Relaxed structures: GaAs/AlP on GaAs0.5P0.5(001)

Each layer is strained to the substrate's lattice, and an alloy is one quasirandom cell.

A superlattice of the two layers (Al6As6Ga6P6), relaxed in r2SCAN:
24
Lattice="3.9195 0 0 0 3.9195 0 0 0 33.3738" pbc="T T T"
Ga 0 0 0.714
As 1.96 0 2.153
Ga 1.96 1.96 3.588
As 0 1.96 5.024
Ga 0 0 6.461
As 1.96 0 7.898
Ga 1.96 1.96 9.335
As 0 1.96 10.772
Ga 0 0 12.209
As 1.96 0 13.645
Ga 1.96 1.96 15.082
As 0 1.96 16.522
Al 0 0 17.96
P 1.96 0 19.306
Al 1.96 1.96 20.652
P 0 1.96 21.996
Al 0 0 23.341
P 1.96 0 24.685
Al 1.96 1.96 26.03
P 0 1.96 27.375
Al 0 0 28.72
P 1.96 0 30.064
Al 1.96 1.96 31.406
P 0 1.96 32.745
